Relaxed structures: Pnma Ir2Si(100) on P-43m Cu3NbSe4(100)

2 cells of Ir2Si(100) on 2 of Cu3NbSe4(100), with [001] along [011]; the film is strained by +4.0% and +0.0% in the plane and −2.0% along its normal. The learned potential PET-MAD placed the film on the substrate, for up to three pairs of terminations. DFT then relaxed up to 6 Å on each side of the interface, with the rest of the substrate held and the rest of the film rigid, and the same atoms of each slab alone.

The interface (24 Cu, 40 Ir, 8 Nb, 32 Se and 20 Si atoms), relaxed in r2SCAN+rVV10:
124
Lattice="5.6223 5.6223 0 -5.6223 5.6223 0 0 0 48" pbc="T T F"
Cu 2.804 2.813 6.809
Se 1.373 1.376 7.944
Se -1.383 4.239 7.923
Se 1.382 7.003 7.92
Se -1.377 9.865 7.943
Cu -0.012 2.856 9.345
Cu -2.77 5.608 9.343
Cu 2.76 5.633 9.345
Cu 0.01 8.381 9.345
Nb 2.81 8.432 9.254
Nb 2.809 2.81 9.393
Se 4.21 7.029 10.715
Se 1.406 9.831 10.715
Se 1.393 4.223 10.78
Se -1.401 7.014 10.778
Cu -2.811 2.811 12.137
Cu 2.811 2.811 12.137
Se 1.397 1.397 13.534
Se -1.397 4.226 13.534
Se 4.226 4.226 13.534
Se 1.397 7.019 13.534
Nb -2.811 2.811 14.948
Cu 0 2.811 14.948
Nb 2.811 2.811 14.948
Cu -2.811 5.622 14.948
Cu 2.811 5.622 14.948
Cu 0 8.433 14.948
Se -1.397 1.397 16.363
Se -4.226 4.226 16.363
Se 1.397 4.226 16.363
Se -1.397 7.019 16.363
Cu -2.811 2.811 17.759
Cu 2.811 2.811 17.759
Se 1.397 1.397 19.156
Se -1.397 4.226 19.156
Se 4.226 4.226 19.156
Se 1.397 7.019 19.156
Nb -2.811 2.811 20.571
Cu 0 2.811 20.571
Nb 2.811 2.811 20.571
Cu -2.811 5.622 20.571
Cu 2.811 5.622 20.571
Cu 0 8.433 20.571
Se -1.397 1.397 21.985
Se -4.226 4.226 21.985
Se 1.397 4.226 21.985
Se -1.397 7.019 21.985
Cu -2.793 8.444 23.38
Cu 2.785 8.425 23.386
Se -1.444 4.181 24.71
Se -4.149 7.001 24.697
Se 4.164 4.224 24.763
Se 1.385 7.103 24.769
Cu -0.013 2.744 25.9
Cu -2.766 5.613 26.037
Cu 2.753 5.641 26.076
Cu 0.011 8.545 26.102
Nb 2.791 2.797 26.28
Nb 2.816 8.427 26.329
Se 1.108 4.367 27.248
Se -1.162 1.187 27.319
Se -1.225 6.894 27.346
Se -4.295 4.423 27.445
Cu 2.258 6.482 28.609
Ir -3.36 3.469 29.492
Ir -2.247 7.421 29.484
Ir -0.585 0.692 29.601
Ir 0.604 4.555 29.58
Si 1.152 2.339 30.191
Si -1.646 5.178 30.218
Ir 3.201 4.389 30.503
Ir 0.338 7.209 30.503
Si 0.061 9.681 30.462
Si 2.854 6.883 30.787
Ir -1.053 2.967 31.142
Ir -3.874 5.762 31.096
Ir -1.824 7.838 32.015
Ir 1.025 5.056 32.064
Ir 1.917 8.761 32.108
Ir 4.737 5.928 32.153
Ir 1.132 2.346 32.804
Ir -1.691 5.152 32.798
Si 3.071 4.266 33.008
Si 0.238 7.107 33.004
Si -1.236 2.788 33.517
Si -4.059 5.589 33.48
Ir 2.603 6.629 33.774
Ir -0.217 9.421 33.777
Ir 0.438 4.471 34.517
Ir -2.369 7.284 34.506
Ir -0.385 0.824 34.686
Ir -3.196 3.635 34.686
Ir 3.15 4.366 35.444
Ir 0.339 7.177 35.444
Si 1.302 2.528 35.639
Si -1.509 5.339 35.639
Si 2.707 6.742 36.141
Si -0.104 9.553 36.141
Ir -1.073 2.958 36.337
Ir -3.884 5.77 36.337
Ir 0.991 5.021 37.077
Ir -1.82 7.832 37.077
Ir 4.686 5.912 37.214
Ir 1.875 8.724 37.214
Ir 1.162 2.383 38.074
Ir -1.649 5.194 38.074
Si 2.95 4.17 38.222
Si 0.139 6.981 38.222
Si -1.113 2.923 38.809
Si -3.924 5.734 38.809
Ir 2.531 6.565 38.771
Ir -0.281 9.376 38.771
Ir -0.489 0.738 39.769
Ir -3.3 3.549 39.769
Ir 0.621 4.661 39.751
Ir -2.19 7.472 39.751
Ir 3.296 4.522 40.549
Ir 0.485 7.333 40.549
Si 1.403 2.63 40.836
Si -1.408 5.441 40.836
Ir -1.053 2.986 41.189
Ir -3.865 5.797 41.189
Si 2.853 6.89 41.155
Si 0.042 9.701 41.155

The strained slab of Pnma Ir2Si(100) alone (40 Ir and 20 Si atoms), relaxed in r2SCAN+rVV10:
60
Lattice="5.6223 5.6223 0 -5.6223 5.6223 0 0 0 25.6" pbc="T T F"
Ir 0.602 4.643 6.964
Si 2.275 6.316 7.077
Ir 4.647 6.572 7.202
Ir -2.275 7.389 7.173
Ir 2.529 8.69 7.201
Si 1.147 2.398 7.713
Si -1.645 5.189 7.709
Si -0.004 9.658 7.717
Ir 3.256 4.329 8.02
Ir 0.287 7.296 8.021
Ir -4.043 5.622 8.346
Ir -0.952 3.093 8.68
Ir 0.961 5.003 9.505
Ir 4.765 5.927 9.642
Ir -1.817 7.847 9.625
Ir 1.887 8.807 9.641
Ir 1.115 2.258 10.342
Ir -1.786 5.16 10.344
Si 3.05 4.325 10.498
Si 0.284 7.091 10.498
Si -4.19 5.473 10.746
Si -1.293 2.745 10.991
Ir 2.574 6.614 11.251
Ir -0.249 9.414 11.303
Ir 0.404 4.452 12.005
Ir -2.404 7.267 12.058
Ir -0.416 0.807 12.192
Ir -3.227 3.619 12.192
Ir 3.119 4.35 12.949
Ir 0.308 7.161 12.949
Si 1.272 2.512 13.145
Si -1.539 5.323 13.145
Si 2.676 6.726 13.646
Si -0.135 9.537 13.646
Ir -1.103 2.942 13.843
Ir -3.914 5.753 13.843
Ir 0.96 5.004 14.582
Ir -1.851 7.815 14.582
Ir 4.655 5.896 14.72
Ir 1.844 8.707 14.72
Ir 1.131 2.367 15.58
Ir -1.68 5.178 15.58
Si 2.92 4.154 15.727
Si 0.109 6.965 15.727
Si -1.143 2.906 16.314
Si -3.954 5.717 16.314
Ir 2.5 6.549 16.277
Ir -0.311 9.36 16.277
Ir -0.52 0.721 17.274
Ir -3.331 3.532 17.274
Ir 0.59 4.644 17.256
Ir -2.221 7.455 17.256
Ir 3.266 4.506 18.054
Ir 0.455 7.317 18.054
Si 1.372 2.613 18.341
Si -1.439 5.424 18.341
Ir -1.084 2.97 18.695
Ir -3.895 5.781 18.695
Si 2.822 6.873 18.66
Si 0.011 9.684 18.66

The interface (24 Cu, 40 Ir, 8 Nb, 32 Se and 20 Si atoms), relaxed in r2SCAN+rVV10:
124
Lattice="5.6223 5.6223 0 -5.6223 5.6223 0 0 0 48" pbc="T T F"
Cu 2.804 2.813 6.747
Se 1.373 1.376 7.882
Se -1.383 4.239 7.861
Se 1.382 7.003 7.858
Se -1.377 9.865 7.881
Nb 2.81 8.432 9.192
Nb 2.809 2.81 9.331
Cu -0.012 2.856 9.284
Cu -2.77 5.608 9.281
Cu 2.76 5.633 9.283
Cu 0.01 8.381 9.283
Se 1.393 4.223 10.719
Se -1.401 7.014 10.716
Se 4.21 7.029 10.653
Se 1.406 9.831 10.653
Cu -2.811 2.811 12.075
Cu 2.811 2.811 12.075
Se 1.397 1.397 13.472
Se -1.397 4.226 13.472
Se 4.226 4.226 13.472
Se 1.397 7.019 13.472
Nb -2.811 2.811 14.886
Cu 0 2.811 14.886
Nb 2.811 2.811 14.886
Cu -2.811 5.622 14.886
Cu 2.811 5.622 14.886
Cu 0 8.433 14.886
Se -1.397 1.397 16.301
Se -4.226 4.226 16.301
Se 1.397 4.226 16.301
Se -1.397 7.019 16.301
Cu -2.811 2.811 17.698
Cu 2.811 2.811 17.698
Se 1.397 1.397 19.094
Se -1.397 4.226 19.094
Se 4.226 4.226 19.094
Se 1.397 7.019 19.094
Nb -2.811 2.811 20.509
Cu 0 2.811 20.509
Nb 2.811 2.811 20.509
Cu -2.811 5.622 20.509
Cu 2.811 5.622 20.509
Cu 0 8.433 20.509
Se -1.397 1.397 21.923
Se -4.226 4.226 21.923
Se 1.397 4.226 21.923
Se -1.397 7.019 21.923
Cu -2.778 2.846 23.308
Cu 2.745 2.776 23.338
Se -1.374 4.2 24.648
Se 1.432 7.051 24.581
Se 1.359 1.413 24.706
Se 4.131 4.174 24.662
Cu 0.001 8.442 25.814
Cu -2.778 5.623 25.915
Cu 2.752 5.609 25.872
Cu -0.062 2.72 26.038
Nb -2.815 2.838 26.169
Nb -2.826 8.353 26.314
Se -1.072 6.77 27.197
Se 1.155 9.988 27.281
Se 1.335 4.428 27.393
Se 4.099 6.841 27.533
Ir -0.575 3.37 28.532
Ir -3.304 6.26 28.499
Cu 1.549 8.211 28.838
Ir 2.402 3.329 29.336
Ir -0.413 6.156 29.45
Si 0.547 1.583 29.701
Si -2.324 4.385 29.684
Si -0.946 8.524 30.106
Si 1.867 5.664 30.182
Ir 3.624 7.413 30.279
Ir 0.868 10.302 30.354
Ir -2.631 6.838 31.046
Ir 0.215 4.015 31.074
Ir 3.819 4.828 31.258
Ir 1.003 7.675 31.286
Ir 0.305 1.328 32.019
Ir -2.492 4.107 32.007
Si 2.166 3.167 32.2
Si -0.666 5.979 32.19
Si 3.544 7.345 32.652
Si 0.74 10.18 32.69
Ir 1.712 5.555 32.915
Ir -1.098 8.354 32.915
Ir -3.191 6.252 33.649
Ir -0.385 3.445 33.655
Ir 4.401 5.403 33.825
Ir 1.591 8.214 33.834
Ir 2.292 3.299 34.583
Ir -0.519 6.111 34.583
Si 0.445 1.462 34.778
Si -2.367 4.273 34.778
Si 1.849 5.676 35.28
Si -0.962 8.487 35.28
Ir 3.692 7.514 35.477
Ir 0.881 10.325 35.477
Ir 0.185 4.006 36.222
Ir -2.626 6.818 36.222
Ir 3.817 4.834 36.383
Ir 1.006 7.645 36.383
Ir 0.352 1.363 37.138
Ir -2.459 4.174 37.138
Si 2.123 3.133 37.434
Si -0.688 5.944 37.434
Si 3.684 7.511 37.901
Si 0.873 10.322 37.901
Ir 1.675 5.497 38.071
Ir -1.136 8.309 38.071
Ir -0.284 3.544 38.84
Ir 4.405 5.422 38.834
Ir -3.095 6.355 38.84
Ir 1.594 8.233 38.834
Ir 2.299 3.311 39.825
Ir -0.512 6.122 39.825
Si 0.591 1.607 40.176
Si -2.221 4.418 40.176
Ir -1.874 1.957 40.369
Ir -4.685 4.768 40.369
Si 1.788 5.614 40.537
Si -1.024 8.425 40.537
Ir 3.97 4.984 41.273
Ir 1.158 7.795 41.273

The strained slab of Pnma Ir2Si(100) alone (40 Ir and 20 Si atoms), relaxed in r2SCAN+rVV10:
60
Lattice="5.6223 5.6223 0 -5.6223 5.6223 0 0 0 25.6" pbc="T T F"
Ir -0.374 3.561 6.572
Ir -3.182 6.369 6.572
Si 0.258 1.379 7.23
Si -2.558 4.185 7.23
Ir 2.231 3.352 7.442
Ir -0.58 6.164 7.442
Si 1.859 5.791 7.723
Si -0.952 8.602 7.723
Ir 3.592 7.523 8.007
Ir 0.78 10.336 8.007
Ir 0.137 4.07 8.977
Ir 3.83 4.951 9.007
Ir -2.673 6.881 8.977
Ir 1.02 7.763 9.006
Ir 0.205 1.327 9.71
Ir -2.607 4.138 9.71
Si 2.167 3.288 9.949
Si -0.643 6.1 9.949
Si 3.456 7.388 10.382
Si 0.644 10.2 10.382
Ir 1.696 5.627 10.691
Ir -1.115 8.438 10.691
Ir -0.492 3.443 11.432
Ir -3.303 6.254 11.432
Ir 4.335 5.456 11.591
Ir 1.524 8.267 11.591
Ir 2.202 3.319 12.35
Ir -0.609 6.13 12.35
Si 0.355 1.481 12.545
Si -2.457 4.292 12.545
Si 1.759 5.695 13.047
Si -1.052 8.506 13.047
Ir 3.602 7.534 13.243
Ir 0.791 10.345 13.243
Ir 0.095 4.026 13.989
Ir -2.716 6.837 13.989
Ir 3.727 4.854 14.149
Ir 0.916 7.665 14.149
Ir 0.262 1.383 14.905
Ir -2.549 4.194 14.905
Si 2.033 3.152 15.2
Si -0.778 5.964 15.2
Si 3.594 7.53 15.668
Si 0.783 10.341 15.668
Ir 1.585 5.517 15.838
Ir -1.226 8.328 15.838
Ir -0.374 3.563 16.607
Ir 4.315 5.442 16.601
Ir -3.185 6.374 16.607
Ir 1.504 8.253 16.601
Ir 2.209 3.331 17.591
Ir -0.602 6.142 17.591
Si 0.5 1.627 17.942
Si -2.311 4.438 17.942
Ir -1.964 1.977 18.135
Ir -4.775 4.788 18.135
Si 1.698 5.634 18.304
Si -1.114 8.445 18.304
Ir 3.88 5.003 19.04
Ir 1.068 7.814 19.04

The interface (24 Cu, 40 Ir, 8 Nb, 32 Se and 20 Si atoms), relaxed in r2SCAN+rVV10:
124
Lattice="5.6223 5.6223 0 -5.6223 5.6223 0 0 0 50.4" pbc="T T F"
Cu 2.804 2.813 7.7
Se 1.373 1.376 8.835
Se -1.383 4.239 8.814
Se 1.382 7.003 8.811
Se -1.377 9.865 8.834
Nb 2.81 8.432 10.146
Cu -0.012 2.856 10.237
Cu -2.77 5.608 10.235
Cu 2.76 5.633 10.236
Cu 0.01 8.381 10.236
Nb 2.809 2.81 10.284
Se 4.21 7.029 11.606
Se 1.406 9.831 11.606
Se 1.393 4.223 11.672
Se -1.401 7.014 11.67
Cu -2.811 2.811 13.028
Cu 2.811 2.811 13.028
Se 1.397 1.397 14.425
Se -1.397 4.226 14.425
Se 4.226 4.226 14.425
Se 1.397 7.019 14.425
Nb -2.811 2.811 15.84
Cu 0 2.811 15.84
Nb 2.811 2.811 15.84
Cu -2.811 5.622 15.84
Cu 2.811 5.622 15.84
Cu 0 8.433 15.84
Se -1.397 1.397 17.254
Se -4.226 4.226 17.254
Se 1.397 4.226 17.254
Se -1.397 7.019 17.254
Cu -2.811 2.811 18.651
Cu 2.811 2.811 18.651
Se 1.397 1.397 20.047
Se -1.397 4.226 20.047
Se 4.226 4.226 20.047
Se 1.397 7.019 20.047
Nb -2.811 2.811 21.462
Cu 0 2.811 21.462
Nb 2.811 2.811 21.462
Cu -2.811 5.622 21.462
Cu 2.811 5.622 21.462
Cu 0 8.433 21.462
Se -1.397 1.397 22.876
Se -4.226 4.226 22.876
Se 1.397 4.226 22.876
Se -1.397 7.019 22.876
Cu 2.792 2.819 24.231
Cu -2.791 2.802 24.308
Se 1.34 1.414 25.559
Se 4.185 4.285 25.551
Se -1.4 4.128 25.724
Se 1.482 7.01 25.688
Cu -0.009 8.475 26.82
Cu -2.896 5.596 26.875
Nb -2.783 8.399 26.994
Cu 0.029 2.762 27.067
Cu 2.862 5.601 27.089
Nb 2.787 8.415 27.283
Se -1.288 6.892 28.125
Se 1.159 10.026 28.259
Se -1.227 1.252 28.499
Se 1.466 4.115 28.505
Cu 1.849 6.518 29.305
Ir 2.161 8.947 30.211
Ir -0.568 6.522 30.364
Ir -1.296 1.628 30.98
Si -1.211 4.13 31.006
Ir 1.303 4.271 31.001
Si -2.384 8.139 31.225
Si -5.209 5.414 31.27
Si 1.976 6.617 31.614
Ir -2.841 5.74 31.831
Ir -0.071 8.743 31.829
Ir 0.92 2.047 32.615
Ir 3.643 4.933 32.614
Ir -2.892 3.038 32.772
Ir -0.073 5.861 32.81
Si 1.564 4.162 33.645
Ir -4.916 5.098 33.63
Ir -2.095 7.869 33.594
Si -1.19 1.39 33.652
Si -2.517 5.479 34.189
Si 0.282 8.319 34.158
Ir -0.749 3.705 34.438
Ir 2.061 6.534 34.405
Ir 1.389 1.601 35.193
Ir 4.185 4.397 35.187
Ir -3.402 3.544 35.376
Ir -0.573 6.372 35.382
Ir -1.308 1.461 36.112
Ir 1.503 4.272 36.112
Si -5.083 5.246 36.308
Si -2.272 8.057 36.308
Si -0.865 3.837 36.81
Si 1.946 6.649 36.81
Ir -2.708 5.676 37.006
Ir 0.103 8.487 37.006
Ir 0.817 2.15 37.705
Ir 3.628 4.961 37.705
Ir -2.85 3.013 37.898
Ir -0.039 5.824 37.898
Ir -4.956 5.115 38.68
Ir -2.145 7.926 38.68
Si -1.055 1.213 39.083
Si 1.756 4.024 39.083
Ir -0.688 3.657 39.466
Si -2.7 5.67 39.502
Ir 2.123 6.468 39.466
Si 0.111 8.481 39.502
Ir 1.217 1.761 40.264
Ir 4.028 4.572 40.264
Ir -3.325 3.483 40.44
Ir -0.514 6.294 40.44
Ir -1.548 1.699 41.399
Ir 1.263 4.51 41.399
Si -1.084 4.048 41.891
Ir -2.879 5.833 41.909
Si 1.727 6.859 41.891
Ir -0.068 8.644 41.909
Si -5.212 5.356 42.463
Si -2.4 8.167 42.463
Ir 0.892 2.061 42.719
Ir 3.703 4.873 42.719

The strained slab of Pnma Ir2Si(100) alone (40 Ir and 20 Si atoms), relaxed in r2SCAN+rVV10:
60
Lattice="5.6223 5.6223 0 -5.6223 5.6223 0 0 0 25.6" pbc="T T F"
Ir -0.018 6.633 6.67
Ir 1.954 8.602 6.669
Si 2.321 6.268 6.825
Si -1.214 4.184 7.114
Ir -1.285 1.712 7.397
Ir 1.257 4.252 7.397
Si -5.242 5.497 7.43
Si -2.529 8.207 7.429
Ir -2.857 5.824 7.867
Ir -0.285 8.874 7.913
Ir 0.963 2.004 8.878
Ir 3.608 4.981 8.87
Ir -2.901 3.213 9.032
Ir -0.248 5.866 9.032
Si -1.293 1.456 9.838
Si 1.51 4.26 9.838
Ir -4.919 5.049 9.829
Ir -2.081 7.887 9.83
Si -2.463 5.43 10.228
Si 0.315 8.274 10.201
Ir 1.995 6.592 10.598
Ir -0.72 3.685 10.66
Ir 1.384 1.586 11.405
Ir 4.188 4.404 11.4
Ir -3.401 3.575 11.594
Ir -0.609 6.367 11.595
Ir -1.309 1.46 12.318
Ir 1.502 4.271 12.318
Si -5.084 5.244 12.514
Si -2.273 8.055 12.514
Si -0.866 3.836 13.016
Si 1.945 6.647 13.016
Ir -2.709 5.675 13.212
Ir 0.102 8.486 13.212
Ir 0.816 2.149 13.911
Ir 3.627 4.96 13.911
Ir -2.851 3.011 14.104
Ir -0.04 5.822 14.104
Ir -4.956 5.113 14.886
Ir -2.145 7.924 14.886
Si -1.056 1.211 15.289
Si 1.755 4.022 15.289
Ir -0.689 3.656 15.672
Si -2.7 5.669 15.708
Ir 2.122 6.467 15.672
Si 0.111 8.48 15.708
Ir 1.216 1.759 16.47
Ir 4.027 4.57 16.47
Ir -3.326 3.482 16.646
Ir -0.515 6.293 16.646
Ir -1.549 1.697 17.605
Ir 1.262 4.509 17.605
Si -1.085 4.046 18.097
Ir -2.88 5.832 18.116
Si 1.726 6.858 18.097
Ir -0.068 8.643 18.116
Si -5.212 5.355 18.669
Si -2.401 8.166 18.669
Ir 0.891 2.06 18.925
Ir 3.702 4.871 18.925
